Crystal record: LiBaAlBi2 (I-4m2)

The starting structure is a guess, made by putting other elements into another crystal's structure, and relaxing or resizing it with learned potentials.

We optimised the atoms and lattice with plane-wave r2SCAN in VASP, keeping the symmetry. We then ran mTASK (VASP) on the result. For comparison we relaxed it with PBEsol (VASP) and the machine-learned potential PET-OMat-S.

Computing times, on virtual CPUs of a shared Intel Xeon server
Method | k-points | One run
r2SCAN (VASP) | 9×9×9 | not given
r2SCAN (GPAW) | 9×9×9 | 6 min on 8 CPUs
PBEsol (VASP) | 9×9×9 | not given
r2SCAN+D3(BJ) (VASP) | 9×9×9 | not given
mTASK (VASP) | 9×9×9 | not given
HSE06 (VASP) | 8×8×8 | not given
PET-OMat-S | n/a | under 1 s on 1 CPU
One run is the wall time to compute the 5-atom cell from scratch, at fixed geometry with those k-points, plus any analysis of its bands, orbitals and charges, which differs between methods. HSE06 (VASP) takes its exact exchange from every second k-point along each axis.

Spin-orbit coupling is left out of the properties listed below, though the crystal holds Bi. mTASK is a more strongly nonlocal form of the meta-GGA TASK, made for the gaps of low-dimensional materials.

data_LiBaAlBi2
_symmetry_space_group_name_H-M 'I-4m2'
_symmetry_Int_Tables_number 119
_cell_length_a 4.5
_cell_length_b 4.5
_cell_length_c 14.747
_cell_angle_alpha 90
_cell_angle_beta 90
_cell_angle_gamma 90
loop_
_atom_site_label
_atom_site_fract_x
_atom_site_fract_y
_atom_site_fract_z
Li1 0 0 0
Al1 0 0 0.5
Ba1 0 0.5 0.25
Bi1 0.5 0 0.1179

Band gap (eV): r2SCAN gives 0.27, PBEsol gives 0.00, mTASK gives 1.04
Formation energy (eV/atom): r2SCAN gives −0.686, PBEsol gives −0.568, PET-OMat-S gives −0.503
Volume per atom (Å³): r2SCAN gives 29.86, PBEsol gives 28.86, PET-OMat-S gives 30.66
Bulk modulus (GPa): PET-OMat-S gives 31
Harmonic-mean electron mass (m_e): mTASK gives 0.255
Harmonic-mean hole mass (m_e): mTASK gives 0.17

The r2SCAN gap is so narrow that the bands may be crossed or inverted.

At 0 K, PET-OMat-S finds no imaginary vibration in a supercell of 40 atoms.